Relaxed crystal structures

Ag3AsS4 (Pmn21), relaxed in HSE06:
{"group": "Pmn2_1", "cell": {"a": 7.921, "b": 6.991, "c": 6.661}, "sites": [["Ag", "2a", 0, 0.1441, 0], ["Ag", "4b", 0.24, 0.3156, 0.4764], ["As", "2a", 0, 0.8175, 0.4928], ["S", "2a", 0, 0.108, 0.6128], ["S", "2a", 0, 0.8137, 0.1658], ["S", "4b", 0.2266, 0.6674, 0.5975]]}

Li3VO4 (Pmn21), relaxed in HSE06:
{"group": "Pmn2_1", "cell": {"a": 6.282, "b": 5.414, "c": 4.949}, "sites": [["Li", "2a", 0, 0.1657, 0], ["Li", "4b", 0.2478, 0.3316, 0.4997], ["V", "2a", 0, 0.8296, 0.4916], ["O", "2a", 0, 0.1283, 0.5993], ["O", "2a", 0, 0.8265, 0.1487], ["O", "4b", 0.223, 0.6809, 0.601]]}

Ag3PSe4 (Pmn21), relaxed in HSE06:
{"group": "Pmn2_1", "cell": {"a": 8.146, "b": 7.221, "c": 6.883}, "sites": [["Ag", "2a", 0, 0.1419, 0], ["Ag", "4b", 0.234, 0.3053, 0.458], ["P", "2a", 0, 0.8125, 0.4801], ["Se", "2a", 0, 0.0954, 0.6056], ["Se", "2a", 0, 0.8067, 0.158], ["Se", "4b", 0.2237, 0.6619, 0.5805]]}

Ag3PS4 (Pmn21), relaxed in HSE06:
{"group": "Pmn2_1", "cell": {"a": 7.757, "b": 6.879, "c": 6.593}, "sites": [["Ag", "2a", 0, 0.1393, 0], ["Ag", "4b", 0.2376, 0.3107, 0.4727], ["P", "2a", 0, 0.8128, 0.4926], ["S", "2a", 0, 0.0895, 0.6089], ["S", "2a", 0, 0.8097, 0.1825], ["S", "4b", 0.2178, 0.6695, 0.5923]]}

AgCd2GaS4 (Pmn21), relaxed in HSE06:
{"group": "Pmn2_1", "cell": {"a": 8.211, "b": 6.946, "c": 6.641}, "sites": [["Ag", "2a", 0, 0.1583, 0], ["Cd", "4b", 0.2473, 0.3248, 0.4969], ["Ga", "2a", 0, 0.8226, 0.5003], ["S", "2a", 0, 0.1344, 0.6124], ["S", "2a", 0, 0.8179, 0.1559], ["S", "4b", 0.2316, 0.6749, 0.6135]]}

Li2CdSnS4 (Pmn21), relaxed in HSE06:
{"group": "Pmn2_1", "cell": {"a": 8.001, "b": 6.991, "c": 6.537}, "sites": [["Li", "4b", 0.2483, 0.1691, 0], ["Cd", "2a", 0, 0.3426, 0.5], ["Sn", "2a", 0, 0.6701, 0.9978], ["S", "2a", 0, 0.3437, 0.1087], ["S", "2a", 0, 0.6847, 0.6311], ["S", "4b", 0.2405, 0.8369, 0.1251]]}

NaLi2AsO4 (Pmn21), relaxed in HSE06:
{"group": "Pmn2_1", "cell": {"a": 6.941, "b": 5.247, "c": 5.063}, "sites": [["Na", "2a", 0, 0.2038, 0], ["Li", "4b", 0.25, 0.3239, 0.485], ["As", "2a", 0, 0.8096, 0.4772], ["O", "2a", 0, 0.1264, 0.5417], ["O", "2a", 0, 0.7706, 0.1456], ["O", "4b", 0.198, 0.6713, 0.6052]]}

Li3AsO4 (Pmn21), relaxed in HSE06:
{"group": "Pmn2_1", "cell": {"a": 6.254, "b": 5.375, "c": 4.956}, "sites": [["Li", "2a", 0, 0.1641, 0], ["Li", "4b", 0.248, 0.3307, 0.5002], ["As", "2a", 0, 0.8292, 0.4929], ["O", "2a", 0, 0.1266, 0.602], ["O", "2a", 0, 0.8241, 0.1523], ["O", "4b", 0.2212, 0.6808, 0.6045]]}

Li2MgGeO4 (Pmn21), relaxed in HSE06:
{"group": "Pmn2_1", "cell": {"a": 6.303, "b": 5.472, "c": 4.993}, "sites": [["Li", "4b", 0.2507, 0.1674, 0], ["Mg", "2a", 0, 0.6672, 0], ["Ge", "2a", 0, 0.3265, 0.4929], ["O", "2a", 0, 0.3312, 0.1407], ["O", "2a", 0, 0.6322, 0.6054], ["O", "4b", 0.2306, 0.1769, 0.6042]]}
